Relaxed structures: P42/nmc Zn3P2(100) on Pnma MoO3(100)

1 cell of Zn3P2(100) on 6 of MoO3(100), with [010] along [001]; the film is strained by −2.2% and −2.4% in the plane and +1.6% along its normal. The learned potential PET-MAD placed the film on the substrate, for up to three pairs of terminations. DFT then relaxed up to 6 Å on each side of the interface, with the rest of the substrate held and the rest of the film rigid, and the same atoms of each slab alone.

The interface (36 Mo, 108 O, 48 P and 72 Zn atoms), relaxed in r2SCAN+rVV10:
264
Lattice="0 7.8029 0 -11.0606 0 0 0 0 60.48" pbc="T T F"
O -10.141 0.112 7.164
O -6.455 0.112 7.164
O -2.768 0.112 7.164
O -10.141 4.014 7.164
O -6.455 4.014 7.164
O -2.768 4.014 7.164
Mo -10.141 0.282 8.82
Mo -6.454 0.282 8.82
Mo -2.768 0.282 8.82
Mo -10.141 4.184 8.82
Mo -6.454 4.184 8.82
Mo -2.768 4.184 8.82
O -10.143 2.015 9.036
O -6.456 2.015 9.036
O -2.769 2.015 9.036
O -10.143 5.917 9.036
O -6.456 5.917 9.036
O -2.769 5.917 9.036
O -8.299 3.886 9.361
O -4.612 3.886 9.361
O -0.925 3.886 9.361
O -8.299 7.787 9.361
O -4.612 7.787 9.361
O -0.925 7.787 9.361
O -10.143 0.001 11.198
O -6.456 0.001 11.198
O -2.77 0.001 11.198
O -10.143 3.903 11.198
O -6.456 3.903 11.198
O -2.77 3.903 11.198
O -8.3 1.88 11.498
O -4.614 1.88 11.498
O -0.927 1.88 11.498
O -8.3 5.781 11.498
O -4.614 5.781 11.498
O -0.927 5.781 11.498
Mo -8.297 3.609 11.725
Mo -4.61 3.609 11.725
Mo -0.923 3.609 11.725
Mo -8.297 7.51 11.725
Mo -4.61 7.51 11.725
Mo -0.923 7.51 11.725
O -8.296 3.767 13.39
O -4.609 3.767 13.39
O -0.922 3.767 13.39
O -8.296 7.669 13.39
O -4.609 7.669 13.39
O -0.922 7.669 13.39
O -10.139 1.817 13.985
O -6.452 1.817 13.985
O -2.765 1.817 13.985
O -10.139 5.718 13.985
O -6.452 5.718 13.985
O -2.765 5.718 13.985
Mo -10.139 1.651 15.651
Mo -6.452 1.651 15.651
Mo -2.765 1.651 15.651
Mo -10.139 5.553 15.651
Mo -6.452 5.553 15.651
Mo -2.765 5.553 15.651
O -10.139 3.819 15.874
O -6.452 3.819 15.874
O -2.765 3.819 15.874
O -10.139 7.721 15.874
O -6.452 7.721 15.874
O -2.765 7.721 15.874
O -8.296 1.95 16.182
O -4.609 1.95 16.182
O -0.922 1.95 16.182
O -8.296 5.852 16.182
O -4.609 5.852 16.182
O -0.922 5.852 16.182
O -10.139 1.951 18.002
O -6.452 1.951 18.002
O -2.765 1.951 18.002
O -10.139 5.853 18.002
O -6.452 5.853 18.002
O -2.765 5.853 18.002
O -8.296 0.082 18.31
O -4.609 0.082 18.31
O -0.922 0.082 18.31
O -8.296 3.984 18.31
O -4.609 3.984 18.31
O -0.922 3.984 18.31
Mo -8.296 2.25 18.533
Mo -4.609 2.25 18.533
Mo -0.922 2.25 18.533
Mo -8.296 6.152 18.533
Mo -4.609 6.152 18.533
Mo -0.922 6.152 18.533
O -8.296 2.085 20.199
O -4.609 2.085 20.199
O -0.922 2.085 20.199
O -8.296 5.986 20.199
O -4.609 5.986 20.199
O -0.922 5.986 20.199
O -10.139 0.134 20.793
O -6.452 0.134 20.793
O -2.765 0.134 20.793
O -10.139 4.035 20.793
O -6.452 4.035 20.793
O -2.765 4.035 20.793
Mo -10.125 0.302 22.455
Mo -6.443 0.3 22.455
Mo -2.768 0.294 22.455
Mo -10.142 4.204 22.454
Mo -6.459 4.204 22.456
Mo -2.76 4.2 22.457
O -10.149 2.036 22.669
O -6.429 2.035 22.669
O -2.769 2.03 22.678
O -10.147 5.94 22.666
O -6.436 5.939 22.672
O -2.769 5.937 22.682
O -8.282 0.026 22.969
O -4.593 0.013 23.039
O -0.931 0.01 23.03
O -8.296 3.923 22.973
O -4.601 3.917 23.033
O -0.932 3.922 22.996
O -10.122 7.79 24.74
O -6.443 0.001 24.802
O -10.142 3.898 24.793
O -6.455 3.886 24.766
O -2.763 0.002 24.905
O -2.776 3.893 24.859
O -8.299 1.897 25.146
O -0.924 1.881 25.132
O -8.285 5.796 25.146
O -4.601 1.89 25.187
O -4.601 5.802 25.175
O -0.936 5.788 25.164
Mo -4.632 3.637 25.303
Mo -0.888 7.533 25.277
Mo -0.91 3.624 25.361
Mo -8.303 3.661 25.354
Mo -4.621 7.542 25.361
Mo -8.287 7.561 25.351
O -8.279 3.804 27.02
O -4.78 3.84 26.999
O -0.799 3.767 27.023
O -8.312 7.705 27.018
O -0.652 7.74 26.97
O -4.767 7.699 27.062
P -2.777 1.855 28.848
Zn -3.895 3.857 28.818
P -2.728 5.827 28.821
Zn -1.344 7.765 28.803
Zn -4.054 7.722 29.062
P -10.876 3.855 30.644
P -5.47 3.865 30.622
P -10.984 7.767 30.651
Zn -1.737 2.369 30.793
Zn -1.731 5.354 30.796
P -5.643 7.755 30.764
Zn -9.813 1.827 31.117
Zn -6.541 1.972 31.109
Zn -6.564 5.745 31.118
Zn -9.834 5.892 31.123
Zn -3.962 3.873 32.416
Zn -3.996 7.767 32.426
P -8.248 1.925 32.844
Zn -10.027 3.849 32.833
Zn -1.04 7.773 32.76
P -2.724 1.896 32.916
P -8.271 5.804 32.851
P -2.709 5.838 32.916
Zn -7 7.757 33.121
Zn -7.01 3.869 33.233
Zn -9.426 1.675 34.9
Zn -4.304 1.926 34.904
Zn -1.476 2.115 34.905
P -10.98 3.841 34.903
P -5.425 3.917 34.903
Zn -1.453 5.586 34.899
Zn -4.271 5.891 34.9
Zn -9.476 5.994 34.907
P -11.005 7.759 34.906
P -5.529 7.799 34.901
Zn -6.949 3.876 36.659
Zn -7.064 7.757 36.651
P -2.748 1.868 36.913
P -2.719 5.826 36.905
Zn -1.109 7.755 36.913
P -8.255 1.944 36.955
Zn -9.898 3.857 36.957
P -8.29 5.788 36.964
Zn -3.944 3.858 37.217
Zn -4.059 7.74 37.206
Zn -9.535 1.695 38.959
Zn -6.702 1.892 38.966
Zn -1.579 2.135 38.969
P -5.479 3.822 38.967
P 0 3.858 38.965
Zn -1.534 5.621 38.961
Zn -6.737 5.731 38.969
Zn -9.557 6.023 38.971
P -5.58 7.703 38.965
P -0.027 7.771 38.968
Zn -3.947 3.851 40.72
Zn -4.061 7.734 40.726
P -8.259 1.944 40.969
P -2.749 1.863 41.022
Zn -9.901 3.855 40.974
P -8.29 5.788 40.977
P -2.716 5.821 41.018
Zn -1.109 7.753 41.024
Zn -6.951 3.873 41.272
Zn -7.066 7.759 41.275
Zn -9.426 1.675 43.026
Zn -4.304 1.926 43.03
Zn -1.476 2.115 43.03
P -10.98 3.841 43.029
P -5.425 3.917 43.029
Zn -1.453 5.586 43.025
Zn -4.271 5.891 43.026
Zn -9.476 5.994 43.033
P -11.005 7.759 43.032
P -5.529 7.799 43.026
Zn -6.949 3.876 44.785
Zn -7.064 7.757 44.777
P -2.748 1.868 45.039
P -2.719 5.826 45.031
Zn -1.109 7.755 45.039
P -8.255 1.944 45.081
Zn -9.898 3.857 45.082
P -8.29 5.788 45.09
Zn -3.944 3.858 45.342
Zn -4.059 7.74 45.332
Zn -9.535 1.695 47.085
Zn -6.702 1.892 47.092
Zn -1.579 2.135 47.095
P -5.479 3.822 47.093
P 0 3.858 47.09
Zn -1.534 5.621 47.087
Zn -6.737 5.731 47.095
Zn -9.557 6.023 47.096
P -5.58 7.703 47.091
P -0.027 7.771 47.094
Zn -3.911 7.736 48.644
Zn -3.95 3.843 48.833
P -8.302 1.932 49.082
P -8.313 5.761 49.088
P -2.73 1.857 49.163
Zn -9.976 3.841 49.245
P -2.718 5.816 49.154
Zn -0.917 7.751 49.168
Zn -6.948 3.847 49.422
Zn -7.082 7.744 49.531
Zn -4.534 1.787 50.758
Zn -4.514 5.918 50.757
Zn -1.161 1.938 50.873
Zn -1.151 5.737 50.863
P -5.307 3.857 51.114
Zn -9.261 1.524 51.23
Zn -9.261 6.157 51.245
P -0.071 3.835 51.366
P -5.624 7.748 51.373
P -0.072 7.742 51.366
Zn -7.026 3.84 52.589
Zn -7.409 7.738 52.943
Zn -9.7 3.837 53.178
P -8.267 2.016 53.269
P -8.268 5.661 53.28

The strained slab of P42/nmc Zn3P2(100) alone (48 P and 72 Zn atoms), relaxed in r2SCAN+rVV10:
120
Lattice="0 7.8029 0 -11.0606 0 0 0 0 38.4" pbc="T T F"
P -2.754 1.814 6.867
P -2.748 5.963 6.856
Zn -1.314 7.793 7.072
Zn -3.637 3.891 7.263
Zn -3.983 7.786 7.577
P -10.941 3.887 8.834
P -5.429 3.885 8.81
Zn -1.777 2.32 8.918
Zn -1.773 5.46 8.906
P -10.922 7.792 8.861
P -5.707 7.777 9.056
Zn -9.83 1.892 9.329
Zn -9.842 5.884 9.341
Zn -6.509 2.031 9.403
Zn -6.529 5.728 9.406
Zn -3.949 3.89 10.644
Zn -4.05 7.784 10.737
Zn -10.088 3.877 11.029
Zn -1.036 7.79 10.965
P -2.711 1.903 11.093
P -8.278 1.964 11.058
P -8.292 5.821 11.068
P -2.696 5.865 11.091
Zn -7.04 7.787 11.343
Zn -7.085 3.894 11.536
P -5.538 0.016 13.108
Zn -9.435 1.695 13.107
Zn -4.313 1.945 13.111
Zn -1.485 2.135 13.112
P -10.989 3.861 13.11
P -5.434 3.937 13.11
Zn -1.462 5.606 13.106
Zn -4.28 5.911 13.107
Zn -9.485 6.013 13.114
P -11.014 7.778 13.113
Zn -6.959 3.896 14.866
Zn -7.073 7.776 14.858
P -2.757 1.888 15.12
P -2.728 5.845 15.112
Zn -1.119 7.774 15.12
P -8.264 1.964 15.162
Zn -9.907 3.876 15.164
P -8.3 5.808 15.171
Zn -3.953 3.878 15.424
Zn -4.068 7.76 15.413
Zn -9.544 1.714 17.166
Zn -6.711 1.911 17.174
Zn -1.588 2.155 17.176
P -5.488 3.842 17.174
P -0.009 3.878 17.172
Zn -1.543 5.64 17.168
Zn -6.746 5.751 17.176
Zn -9.566 6.043 17.178
P -5.589 7.723 17.172
P -0.036 7.791 17.176
Zn -3.956 3.871 18.927
Zn -4.07 7.754 18.933
P -2.758 1.883 19.229
P -8.268 1.963 19.177
Zn -9.91 3.875 19.181
P -8.299 5.808 19.184
P -2.726 5.841 19.225
Zn -1.118 7.772 19.231
Zn -6.96 3.893 19.479
Zn -7.075 7.778 19.483
P -5.538 0.016 21.233
Zn -9.435 1.695 21.233
Zn -4.313 1.945 21.237
Zn -1.485 2.135 21.238
P -10.989 3.861 21.236
P -5.434 3.937 21.236
Zn -1.462 5.606 21.232
Zn -4.28 5.911 21.233
Zn -9.485 6.013 21.24
P -11.014 7.778 21.239
Zn -6.959 3.896 22.992
Zn -7.073 7.776 22.984
P -2.757 1.888 23.246
P -2.728 5.845 23.238
Zn -1.119 7.774 23.246
P -8.264 1.964 23.288
Zn -9.907 3.876 23.289
P -8.3 5.808 23.297
Zn -3.953 3.878 23.549
Zn -4.068 7.76 23.539
Zn -9.544 1.714 25.292
Zn -6.711 1.911 25.299
Zn -1.588 2.155 25.302
P -5.488 3.842 25.3
P -0.009 3.878 25.297
Zn -1.543 5.64 25.294
Zn -6.746 5.751 25.302
Zn -9.566 6.043 25.304
P -5.589 7.723 25.298
P -0.036 7.791 25.301
Zn -3.921 7.755 26.851
Zn -3.959 3.863 27.041
P -8.311 1.952 27.289
P -8.322 5.781 27.295
P -2.739 1.876 27.37
P -2.727 5.836 27.362
Zn -0.926 7.77 27.375
Zn -9.985 3.861 27.452
Zn -6.957 3.866 27.63
Zn -7.091 7.763 27.738
Zn -4.543 1.806 28.965
Zn -4.523 5.938 28.964
Zn -1.17 1.958 29.08
Zn -1.16 5.757 29.07
P -5.316 3.876 29.321
Zn -9.27 1.544 29.437
Zn -9.27 6.177 29.452
P -0.08 3.855 29.573
P -5.633 7.768 29.58
P -0.082 7.762 29.573
Zn -7.035 3.86 30.796
Zn -7.418 7.758 31.15
Zn -9.71 3.857 31.385
P -8.276 2.035 31.476
P -8.277 5.681 31.487
